Relaxed surfaces of ZrGeGa2 (Cmcm)

Miller indices refer to the conventional cell with roughly a = 3.9 Å, b = 55.9 Å, c = 3.9 Å. A slab's termination, or an adsorbate's site, needn't be the most stable one. Unless it was free, the lattice is the bulk crystal's, which may come from another functional.

A (010) slab (12 Ga, 6 Ge and 6 Zr atoms), relaxed in RPBE:
24
Lattice="3.9451 0 0 0 3.9514 0 0 0 40.8462" pbc="T T F"
Ge 2.959 1.976 7.256
Ge 0.986 0 7.549
Ga 0.986 1.976 9.659
Zr 2.959 0 9.753
Ga 0.986 0 12.061
Ga 2.959 1.976 12.056
Ga 2.959 0 14.4
Zr 0.986 1.976 14.376
Ga 0.986 0 16.7
Ga 2.959 1.976 16.673
Zr 2.959 0 18.987
Ge 0.986 1.976 19.437
Ge 2.959 1.976 21.409
Zr 0.986 0 21.859
Ga 2.959 0 24.146
Ga 0.986 1.976 24.173
Ga 0.986 0 26.446
Zr 2.959 1.976 26.471
Ga 2.959 0 28.786
Ga 0.986 1.976 28.791
Zr 0.986 0 31.093
Ga 2.959 1.976 31.187
Ge 2.959 0 33.297
Ge 0.986 1.976 33.59

A (010) slab with H added as an adsorbate (48 Ga, 24 Ge, 1 H and 24 Zr atoms), relaxed in RPBE with the first 48 atoms held:
97
Lattice="0 7.9027 0 -7.8903 -3.9514 0 0 0 40.8462" pbc="T T F"
Ge -4.931 -1.976 6.006
Ge -4.931 1.976 6.006
Ge -0.986 1.976 6.006
Ge -0.986 5.927 6.006
Ge -6.904 0 6.299
Ge -2.959 0 6.299
Ge -6.904 3.951 6.299
Ge -2.959 3.951 6.299
Ga -6.904 -1.976 8.409
Ga -6.904 1.976 8.409
Ga -2.959 1.976 8.409
Ga -2.959 5.927 8.409
Zr -4.931 0 8.503
Zr -0.986 0 8.503
Zr -4.931 3.951 8.503
Zr -0.986 3.951 8.503
Ga -4.931 -1.976 10.806
Ga -6.904 0 10.811
Ga -2.959 0 10.811
Ga -4.931 1.976 10.806
Ga -0.986 1.976 10.806
Ga -6.904 3.951 10.811
Ga -2.959 3.951 10.811
Ga -0.986 5.927 10.806
Zr -6.904 -1.976 13.126
Zr -6.904 1.976 13.126
Zr -2.959 1.976 13.126
Zr -2.959 5.927 13.126
Ga -4.931 0 13.15
Ga -0.986 0 13.15
Ga -4.931 3.951 13.15
Ga -0.986 3.951 13.15
Ga -4.931 -1.976 15.423
Ga -4.931 1.976 15.423
Ga -0.986 1.976 15.423
Ga -0.986 5.927 15.423
Ga -6.904 0 15.45
Ga -2.959 0 15.45
Ga -6.904 3.951 15.45
Ga -2.959 3.951 15.45
Zr -4.931 0 17.737
Zr -0.986 0 17.737
Zr -4.931 3.951 17.737
Zr -0.986 3.951 17.737
Ge -6.904 -1.976 18.187
Ge -6.904 1.976 18.187
Ge -2.959 1.976 18.187
Ge -2.959 5.927 18.187
Ge -4.931 -1.976 20.157
Ge -4.93 1.975 20.157
Ge -0.986 1.975 20.157
Ge -0.986 5.926 20.156
Zr -6.903 0 20.609
Zr -2.959 -0.001 20.611
Zr -6.902 3.95 20.61
Zr -2.958 3.951 20.609
Ga -6.904 -1.974 22.921
Ga -4.934 0.001 22.896
Ga -0.986 0.002 22.892
Ga -6.903 1.975 22.921
Ga -2.96 1.977 22.924
Ga -0.984 3.949 22.896
Ga -4.931 3.952 22.894
Ga -2.958 5.928 22.921
Zr -4.932 -1.977 25.227
Ga -6.902 0.001 25.195
Ga -2.96 -0.003 25.187
Zr -4.932 1.977 25.229
Zr -0.982 1.971 25.218
Ga -6.902 3.949 25.183
Ga -2.957 3.953 25.188
Zr -0.984 5.928 25.223
Ga -6.88 -1.983 27.525
Ga -4.922 -0.014 27.548
Ga -0.976 -0.025 27.517
Ga -6.898 1.972 27.539
Ga -2.974 1.966 27.512
Ga -4.93 3.962 27.531
Ga -0.98 3.97 27.517
Ga -2.959 5.93 27.547
Ga -0.998 1.983 29.686
Zr -6.903 0.004 29.804
Zr -2.968 -0.004 29.849
Zr -2.969 3.954 29.787
Ga -4.943 1.984 29.914
Zr -6.909 3.967 29.925
Ga -4.942 -1.97 30.025
Ga -0.988 5.935 29.981
H -7.691 -3.184 31.607
Ge -0.939 3.897 32.031
Ge -4.882 0.085 32.132
Ge -2.887 1.991 32.08
Ge -2.974 5.767 32.138
Ge -6.925 1.887 32.238
Ge -4.868 3.882 32.279
Ge -6.747 -1.791 32.426
Ge -1.178 -0.162 32.483

A (010) slab with H added as an adsorbate (48 Ga, 24 Ge, 1 H and 24 Zr atoms), relaxed in RPBE with the first 48 atoms held:
97
Lattice="0 7.9027 0 -7.8903 -3.9514 0 0 0 40.8462" pbc="T T F"
Ge -4.931 -1.976 6.006
Ge -4.931 1.976 6.006
Ge -0.986 1.976 6.006
Ge -0.986 5.927 6.006
Ge -6.904 0 6.299
Ge -2.959 0 6.299
Ge -6.904 3.951 6.299
Ge -2.959 3.951 6.299
Ga -6.904 -1.976 8.409
Ga -6.904 1.976 8.409
Ga -2.959 1.976 8.409
Ga -2.959 5.927 8.409
Zr -4.931 0 8.503
Zr -0.986 0 8.503
Zr -4.931 3.951 8.503
Zr -0.986 3.951 8.503
Ga -4.931 -1.976 10.806
Ga -6.904 0 10.811
Ga -2.959 0 10.811
Ga -4.931 1.976 10.806
Ga -0.986 1.976 10.806
Ga -6.904 3.951 10.811
Ga -2.959 3.951 10.811
Ga -0.986 5.927 10.806
Zr -6.904 -1.976 13.126
Zr -6.904 1.976 13.126
Zr -2.959 1.976 13.126
Zr -2.959 5.927 13.126
Ga -4.931 0 13.15
Ga -0.986 0 13.15
Ga -4.931 3.951 13.15
Ga -0.986 3.951 13.15
Ga -4.931 -1.976 15.423
Ga -4.931 1.976 15.423
Ga -0.986 1.976 15.423
Ga -0.986 5.927 15.423
Ga -6.904 0 15.45
Ga -2.959 0 15.45
Ga -6.904 3.951 15.45
Ga -2.959 3.951 15.45
Zr -4.931 0 17.737
Zr -0.986 0 17.737
Zr -4.931 3.951 17.737
Zr -0.986 3.951 17.737
Ge -6.904 -1.976 18.187
Ge -6.904 1.976 18.187
Ge -2.959 1.976 18.187
Ge -2.959 5.927 18.187
Ge -4.931 -1.976 20.15
Ge -4.931 1.976 20.15
Ge -0.986 1.976 20.148
Ge -0.986 5.927 20.148
Zr -6.904 0 20.621
Zr -2.959 0 20.621
Zr -6.907 3.951 20.623
Zr -2.956 3.951 20.623
Ga -6.905 -1.974 22.922
Ga -4.931 0 22.898
Ga -0.99 0 22.892
Ga -6.905 1.974 22.922
Ga -2.958 1.974 22.922
Ga -4.931 3.951 22.889
Ga -0.982 3.951 22.892
Ga -2.958 5.928 22.922
Ga -6.909 0 25.147
Ga -2.954 0 25.147
Ga -6.91 3.951 25.131
Ga -2.953 3.951 25.131
Zr -4.931 -1.982 25.238
Zr -4.931 1.982 25.238
Zr -0.986 1.976 25.255
Zr -0.986 5.927 25.255
Ga -6.944 -1.981 27.527
Ga -4.931 0 27.466
Ga -6.944 1.981 27.527
Ga -2.918 1.981 27.527
Ga -4.931 3.951 27.482
Ga -2.918 5.922 27.527
Ga -0.977 0 27.567
Ga -0.996 3.951 27.567
Ga -4.931 -1.941 29.576
Ga -4.931 1.941 29.576
Zr -6.921 0 29.808
Zr -2.942 0 29.808
Ga -0.986 1.976 30.009
Zr -6.889 3.951 29.975
Zr -2.974 3.951 29.975
Ga -0.986 5.927 30.009
Ge -4.931 0 32.037
Ge -6.896 -1.877 32.069
Ge -6.896 1.877 32.069
Ge -2.967 1.877 32.069
Ge -4.931 3.951 32.079
Ge -2.967 6.026 32.069
Ge -1.061 0 32.415
Ge -0.912 3.951 32.415
H -4.931 3.951 33.637

A (010) slab (48 Ga, 24 Ge and 24 Zr atoms), relaxed in RPBE with the first 48 atoms held:
96
Lattice="0 7.9027 0 -7.8903 -3.9514 0 0 0 40.8462" pbc="T T F"
Ge -4.931 -1.976 6.006
Ge -4.931 1.976 6.006
Ge -0.986 1.976 6.006
Ge -0.986 5.927 6.006
Ge -6.904 0 6.299
Ge -2.959 0 6.299
Ge -6.904 3.951 6.299
Ge -2.959 3.951 6.299
Ga -6.904 -1.976 8.409
Ga -6.904 1.976 8.409
Ga -2.959 1.976 8.409
Ga -2.959 5.927 8.409
Zr -4.931 0 8.503
Zr -0.986 0 8.503
Zr -4.931 3.951 8.503
Zr -0.986 3.951 8.503
Ga -4.931 -1.976 10.806
Ga -6.904 0 10.811
Ga -2.959 0 10.811
Ga -4.931 1.976 10.806
Ga -0.986 1.976 10.806
Ga -6.904 3.951 10.811
Ga -2.959 3.951 10.811
Ga -0.986 5.927 10.806
Zr -6.904 -1.976 13.126
Zr -6.904 1.976 13.126
Zr -2.959 1.976 13.126
Zr -2.959 5.927 13.126
Ga -4.931 0 13.15
Ga -0.986 0 13.15
Ga -4.931 3.951 13.15
Ga -0.986 3.951 13.15
Ga -4.931 -1.976 15.423
Ga -4.931 1.976 15.423
Ga -0.986 1.976 15.423
Ga -0.986 5.927 15.423
Ga -6.904 0 15.45
Ga -2.959 0 15.45
Ga -6.904 3.951 15.45
Ga -2.959 3.951 15.45
Zr -4.931 0 17.737
Zr -0.986 0 17.737
Zr -4.931 3.951 17.737
Zr -0.986 3.951 17.737
Ge -6.904 -1.976 18.187
Ge -6.904 1.976 18.187
Ge -2.959 1.976 18.187
Ge -2.959 5.927 18.187
Ge -4.931 -1.974 20.158
Ge -4.931 1.974 20.158
Ge -0.986 1.976 20.157
Ge -0.986 5.927 20.157
Zr -6.904 0 20.61
Zr -2.958 0 20.61
Zr -6.902 3.951 20.609
Zr -2.96 3.951 20.609
Ga -6.904 -1.976 22.925
Ga -4.931 0 22.897
Ga -0.986 0 22.896
Ga -6.904 1.976 22.925
Ga -2.958 1.976 22.925
Ga -4.931 3.951 22.896
Ga -0.986 3.951 22.896
Ga -2.958 5.927 22.925
Zr -4.931 -1.975 25.226
Ga -6.904 0 25.192
Ga -2.959 0 25.192
Zr -4.931 1.975 25.226
Zr -0.986 1.976 25.226
Ga -6.904 3.951 25.193
Ga -2.959 3.951 25.193
Zr -0.986 5.927 25.226
Ga -6.902 -1.976 27.53
Ga -4.931 0 27.536
Ga -0.988 0 27.533
Ga -6.902 1.976 27.53
Ga -2.961 1.976 27.53
Ga -4.931 3.951 27.532
Ga -0.985 3.951 27.533
Ga -2.961 5.927 27.53
Zr -6.905 0 29.843
Zr -2.957 0 29.843
Zr -6.903 3.951 29.839
Zr -2.96 3.951 29.839
Ga -4.931 -1.975 29.938
Ga -4.931 1.975 29.938
Ga -0.986 1.976 29.935
Ga -0.986 5.927 29.935
Ge -6.905 -1.976 32.043
Ge -6.905 1.976 32.043
Ge -2.958 1.976 32.043
Ge -2.958 5.927 32.043
Ge -4.931 3.951 32.34
Ge -4.931 0 32.363
Ge -0.975 0 32.351
Ge -0.997 3.951 32.351

A (010) slab with OH added as an adsorbate (48 Ga, 24 Ge, 1 H, 1 O and 24 Zr atoms), relaxed in RPBE with the first 48 atoms held:
98
Lattice="0 7.9027 0 -7.8903 -3.9514 0 0 0 40.8462" pbc="T T F"
Ge -4.931 -1.976 6.006
Ge -4.931 1.976 6.006
Ge -0.986 1.976 6.006
Ge -0.986 5.927 6.006
Ge -6.904 0 6.299
Ge -2.959 0 6.299
Ge -6.904 3.951 6.299
Ge -2.959 3.951 6.299
Ga -6.904 -1.976 8.409
Ga -6.904 1.976 8.409
Ga -2.959 1.976 8.409
Ga -2.959 5.927 8.409
Zr -4.931 0 8.503
Zr -0.986 0 8.503
Zr -4.931 3.951 8.503
Zr -0.986 3.951 8.503
Ga -4.931 -1.976 10.806
Ga -6.904 0 10.811
Ga -2.959 0 10.811
Ga -4.931 1.976 10.806
Ga -0.986 1.976 10.806
Ga -6.904 3.951 10.811
Ga -2.959 3.951 10.811
Ga -0.986 5.927 10.806
Zr -6.904 -1.976 13.126
Zr -6.904 1.976 13.126
Zr -2.959 1.976 13.126
Zr -2.959 5.927 13.126
Ga -4.931 0 13.15
Ga -0.986 0 13.15
Ga -4.931 3.951 13.15
Ga -0.986 3.951 13.15
Ga -4.931 -1.976 15.423
Ga -4.931 1.976 15.423
Ga -0.986 1.976 15.423
Ga -0.986 5.927 15.423
Ga -6.904 0 15.45
Ga -2.959 0 15.45
Ga -6.904 3.951 15.45
Ga -2.959 3.951 15.45
Zr -4.931 0 17.737
Zr -0.986 0 17.737
Zr -4.931 3.951 17.737
Zr -0.986 3.951 17.737
Ge -6.904 -1.976 18.187
Ge -6.904 1.976 18.187
Ge -2.959 1.976 18.187
Ge -2.959 5.927 18.187
Ge -4.932 -1.976 20.148
Ge -4.932 1.976 20.148
Ge -0.987 1.976 20.147
Ge -0.987 5.927 20.147
Zr -6.905 0 20.623
Zr -2.959 0 20.623
Zr -6.907 3.951 20.625
Zr -2.956 3.951 20.625
Ga -6.905 -1.975 22.923
Ga -4.933 0 22.899
Ga -0.991 0 22.892
Ga -6.905 1.975 22.923
Ga -2.958 1.975 22.921
Ga -4.932 3.951 22.89
Ga -0.982 3.951 22.893
Ga -2.958 5.928 22.921
Ga -6.908 0 25.144
Ga -2.956 0 25.141
Ga -6.911 3.951 25.131
Ga -2.952 3.951 25.127
Zr -4.932 -1.984 25.24
Zr -4.932 1.984 25.24
Zr -0.987 1.975 25.258
Zr -0.987 5.928 25.258
Ga -6.944 -1.975 27.529
Ga -4.928 0 27.463
Ga -6.944 1.975 27.529
Ga -2.92 1.977 27.528
Ga -4.933 3.951 27.484
Ga -2.92 5.926 27.528
Ga -0.969 0 27.568
Ga -1.009 3.951 27.566
Ga -4.932 -1.947 29.568
Ga -4.932 1.947 29.568
Zr -6.925 0 29.787
Zr -2.947 0 29.809
Ga -0.987 1.972 29.996
Zr -6.887 3.951 30.019
Zr -2.966 3.951 29.992
Ga -0.987 5.931 29.996
Ge -4.945 0 32.003
Ge -6.901 -1.848 32.068
Ge -6.901 1.848 32.068
Ge -2.962 1.852 32.083
Ge -4.917 3.951 32.1
Ge -2.962 6.05 32.083
Ge -1.063 0 32.421
Ge -0.904 3.951 32.384
O -5.06 3.951 33.931
H -4.171 3.951 34.327

A (010) slab with OH added as an adsorbate (48 Ga, 24 Ge, 1 H, 1 O and 24 Zr atoms), relaxed in RPBE with the first 48 atoms held:
98
Lattice="0 7.9027 0 -7.8903 -3.9514 0 0 0 40.8462" pbc="T T F"
Ge -4.931 -1.976 6.006
Ge -4.931 1.976 6.006
Ge -0.986 1.976 6.006
Ge -0.986 5.927 6.006
Ge -6.904 0 6.299
Ge -2.959 0 6.299
Ge -6.904 3.951 6.299
Ge -2.959 3.951 6.299
Ga -6.904 -1.976 8.409
Ga -6.904 1.976 8.409
Ga -2.959 1.976 8.409
Ga -2.959 5.927 8.409
Zr -4.931 0 8.503
Zr -0.986 0 8.503
Zr -4.931 3.951 8.503
Zr -0.986 3.951 8.503
Ga -4.931 -1.976 10.806
Ga -6.904 0 10.811
Ga -2.959 0 10.811
Ga -4.931 1.976 10.806
Ga -0.986 1.976 10.806
Ga -6.904 3.951 10.811
Ga -2.959 3.951 10.811
Ga -0.986 5.927 10.806
Zr -6.904 -1.976 13.126
Zr -6.904 1.976 13.126
Zr -2.959 1.976 13.126
Zr -2.959 5.927 13.126
Ga -4.931 0 13.15
Ga -0.986 0 13.15
Ga -4.931 3.951 13.15
Ga -0.986 3.951 13.15
Ga -4.931 -1.976 15.423
Ga -4.931 1.976 15.423
Ga -0.986 1.976 15.423
Ga -0.986 5.927 15.423
Ga -6.904 0 15.45
Ga -2.959 0 15.45
Ga -6.904 3.951 15.45
Ga -2.959 3.951 15.45
Zr -4.931 0 17.737
Zr -0.986 0 17.737
Zr -4.931 3.951 17.737
Zr -0.986 3.951 17.737
Ge -6.904 -1.976 18.187
Ge -6.904 1.976 18.187
Ge -2.959 1.976 18.187
Ge -2.959 5.927 18.187
Ge -4.931 1.976 20.15
Ge -4.932 -1.976 20.152
Ge -0.986 1.976 20.153
Ge -0.987 5.927 20.15
Zr -6.904 0.001 20.621
Zr -2.959 0 20.619
Zr -6.904 3.95 20.621
Zr -2.959 3.951 20.619
Ga -6.904 -1.976 22.922
Ga -4.934 -0.003 22.897
Ga -0.984 0.002 22.898
Ga -6.904 1.976 22.92
Ga -2.958 1.975 22.919
Ga -0.984 3.948 22.897
Ga -4.934 3.954 22.897
Ga -2.96 5.927 22.919
Ga -2.959 0 25.139
Ga -2.958 3.951 25.138
Zr -4.936 -1.976 25.235
Ga -6.904 0.004 25.159
Zr -4.936 1.976 25.248
Zr -0.982 1.975 25.236
Ga -6.904 3.947 25.161
Zr -0.982 5.927 25.248
Ga -6.906 -1.975 27.507
Ga -4.932 0.023 27.527
Ga -0.986 -0.022 27.532
Ga -2.98 1.976 27.514
Ga -4.93 3.928 27.526
Ga -0.988 3.973 27.531
Ga -2.937 5.926 27.511
Ga -6.905 1.975 27.572
Ga -4.894 -1.977 29.647
Ga -1.023 1.976 29.671
Zr -2.959 -0.002 29.829
Zr -2.957 3.953 29.844
Zr -6.902 -0.013 29.924
Zr -6.904 3.965 29.925
Ga -4.936 1.978 29.957
Ga -0.98 5.926 29.97
Ge -4.874 0.024 32.03
Ge -1.046 -0.029 32.037
Ge -4.88 3.931 32.044
Ge -6.899 -1.977 32.072
Ge -1.041 3.974 32.052
Ge -2.928 1.97 32.289
Ge -3.001 5.933 32.302
Ge -6.898 1.978 32.441
O -6.815 -2.019 33.917
H -7.672 -1.727 34.275
